Relaxed structures from a DFT study of Cl on S's site in free-standing monolayer MoS2 (2H) under 4% biaxial tension

They can include metastable forms and reference structures, such as a clean host or a free molecule. Learned potentials proposed many of the starting structures, and made any amorphous part.

A slab (ClMo36S71, charge +1), relaxed in rev-vdW-DF2:
108
Lattice="19.7809 0 0 -9.8905 17.1308 0 0 0 19" pbc="T T F"
S 3.292 1.926 7.935
S 6.593 1.909 7.92
S 9.89 1.907 7.915
S 13.188 1.909 7.919
S 16.489 1.926 7.934
S -1.665 4.743 7.934
S 1.665 4.743 7.934
S 4.952 4.762 7.926
S 8.244 4.762 7.917
S 11.537 4.762 7.917
S 14.829 4.763 7.926
S -3.302 7.611 7.919
S 0 7.6 7.921
S 3.302 7.61 7.92
S 6.597 7.614 7.917
S 9.89 7.614 7.916
S 13.183 7.614 7.917
S -4.948 10.467 7.915
S -1.65 10.464 7.914
S 1.65 10.464 7.914
S 4.948 10.467 7.915
S 8.244 10.466 7.917
S 11.537 10.466 7.917
S -6.599 13.321 7.92
S -3.302 13.325 7.915
S 0 13.324 7.913
S 3.302 13.325 7.914
S 6.599 13.322 7.919
S 9.891 13.316 7.926
S -8.263 16.173 7.935
S -4.957 16.186 7.922
S -1.652 16.183 7.915
S 1.652 16.183 7.914
S 4.957 16.186 7.921
S 8.264 16.173 7.934
S 0 1.903 8.003
Mo 6.591 0.004 9.447
Mo 9.891 0.002 9.443
Mo 13.19 0.004 9.446
Mo 8.245 2.859 9.447
Mo 11.536 2.859 9.446
Mo 9.89 5.712 9.447
Mo -1.651 8.561 9.446
Mo 1.651 8.561 9.446
Mo 4.95 8.566 9.446
Mo 8.244 8.565 9.447
Mo 11.537 8.565 9.447
Mo 14.831 8.566 9.447
Mo -3.299 11.419 9.443
Mo 0 11.418 9.441
Mo 3.299 11.419 9.443
Mo 6.595 11.417 9.446
Mo 13.186 11.416 9.447
Mo -4.95 14.276 9.447
Mo -1.651 14.277 9.442
Mo 1.651 14.277 9.441
Mo 4.95 14.276 9.446
Mo 3.285 0.007 9.454
Mo 16.496 0.007 9.453
Mo 1.678 2.872 9.485
Mo 4.956 2.861 9.461
Mo 14.825 2.861 9.46
Mo 18.103 2.872 9.484
Mo 0 5.696 9.453
Mo 3.307 5.716 9.46
Mo 6.6 5.714 9.451
Mo 13.18 5.714 9.45
Mo 16.474 5.716 9.46
Mo 9.89 11.413 9.451
Mo 8.242 14.264 9.46
Mo 11.539 14.264 9.461
Mo 9.891 17.097 9.485
S 3.323 1.907 10.992
S 6.606 1.904 10.98
S 9.891 1.904 10.975
S 13.175 1.904 10.979
S 16.458 1.907 10.991
S -1.664 4.78 10.991
S 1.664 4.779 10.991
S 4.961 4.768 10.987
S 8.247 4.76 10.979
S 11.534 4.76 10.978
S 14.82 4.768 10.986
S -3.303 7.624 10.98
S 0 7.609 10.975
S 3.303 7.624 10.98
S 6.598 7.618 10.978
S 9.89 7.614 10.977
S 13.183 7.617 10.978
S -4.945 10.469 10.975
S -1.648 10.468 10.972
S 1.649 10.468 10.971
S 4.945 10.469 10.974
S 8.241 10.463 10.978
S 11.54 10.463 10.979
S -6.588 13.313 10.98
S -3.297 13.324 10.972
S 0 13.324 10.969
S 3.297 13.324 10.971
S 6.588 13.313 10.98
S 9.89 13.306 10.987
S -8.232 16.155 10.991
S -4.949 16.181 10.976
S -1.649 16.179 10.972
S 1.649 16.179 10.971
S 4.949 16.181 10.975
S 8.232 16.155 10.991
Cl -0.001 1.904 11.087

A slab (ClMo36S71, net moment 1 μB), relaxed in rev-vdW-DF2:
108
Lattice="19.7809 0 0 -9.8905 17.1308 0 0 0 19" pbc="T T F"
S 3.297 1.921 7.939
S 6.595 1.908 7.925
S 9.891 1.905 7.92
S 13.186 1.908 7.925
S 16.485 1.922 7.939
S -1.664 4.749 7.939
S 1.664 4.749 7.939
S 4.952 4.763 7.931
S 8.244 4.761 7.922
S 11.537 4.761 7.923
S 14.829 4.762 7.932
S -3.301 7.612 7.925
S 0 7.604 7.927
S 3.301 7.612 7.925
S 6.597 7.614 7.922
S 9.89 7.613 7.921
S 13.184 7.614 7.922
S -4.947 10.467 7.92
S -1.649 10.466 7.919
S 1.649 10.466 7.919
S 4.947 10.468 7.92
S 8.243 10.465 7.922
S 11.537 10.465 7.922
S -6.597 13.32 7.924
S -3.299 13.324 7.919
S 0 13.324 7.917
S 3.3 13.324 7.919
S 6.597 13.32 7.925
S 9.89 13.315 7.931
S -8.258 16.17 7.938
S -4.953 16.183 7.926
S -1.65 16.181 7.919
S 1.65 16.181 7.919
S 4.953 16.184 7.927
S 8.258 16.17 7.939
S 0 1.903 8.01
Mo 6.594 0.001 9.448
Mo 9.891 0.001 9.446
Mo 13.187 0.002 9.449
Mo 8.246 2.858 9.449
Mo 11.535 2.858 9.449
Mo 9.891 5.712 9.45
Mo -1.65 8.565 9.449
Mo 1.65 8.564 9.449
Mo 4.95 8.567 9.449
Mo 8.244 8.564 9.449
Mo 11.537 8.564 9.45
Mo 14.831 8.567 9.449
Mo -3.298 11.42 9.446
Mo 0 11.42 9.444
Mo 3.298 11.42 9.446
Mo 6.594 11.416 9.449
Mo 13.186 11.415 9.449
Mo -4.946 14.274 9.448
Mo -1.649 14.276 9.444
Mo 1.649 14.276 9.444
Mo 4.947 14.275 9.449
Mo 3.291 0.003 9.456
Mo 16.491 0.004 9.457
Mo 1.686 2.876 9.482
Mo 4.958 2.861 9.462
Mo 14.823 2.86 9.463
Mo 18.095 2.877 9.483
Mo 0 5.703 9.457
Mo 3.308 5.718 9.462
Mo 6.601 5.714 9.453
Mo 13.18 5.714 9.454
Mo 16.473 5.718 9.463
Mo 9.89 11.412 9.453
Mo 8.241 14.262 9.462
Mo 11.54 14.262 9.462
Mo 9.891 17.087 9.482
S 3.325 1.905 10.988
S 6.607 1.902 10.979
S 9.89 1.902 10.975
S 13.174 1.902 10.98
S 16.457 1.905 10.99
S -1.664 4.781 10.99
S 1.664 4.781 10.989
S 4.961 4.767 10.986
S 8.247 4.76 10.978
S 11.533 4.76 10.979
S 14.82 4.767 10.987
S -3.303 7.626 10.98
S 0 7.614 10.976
S 3.303 7.626 10.979
S 6.597 7.617 10.978
S 9.89 7.613 10.977
S 13.183 7.617 10.979
S -4.945 10.469 10.975
S -1.648 10.47 10.972
S 1.648 10.47 10.972
S 4.945 10.469 10.975
S 8.241 10.463 10.978
S 11.54 10.463 10.978
S -6.586 13.312 10.979
S -3.296 13.323 10.972
S 0 13.324 10.97
S 3.296 13.323 10.972
S 6.586 13.312 10.98
S 9.89 13.306 10.986
S -8.23 16.153 10.988
S -4.945 16.178 10.975
S -1.648 16.178 10.972
S 1.647 16.178 10.972
S 4.945 16.179 10.976
S 8.23 16.154 10.989
Cl 0 1.902 11.083
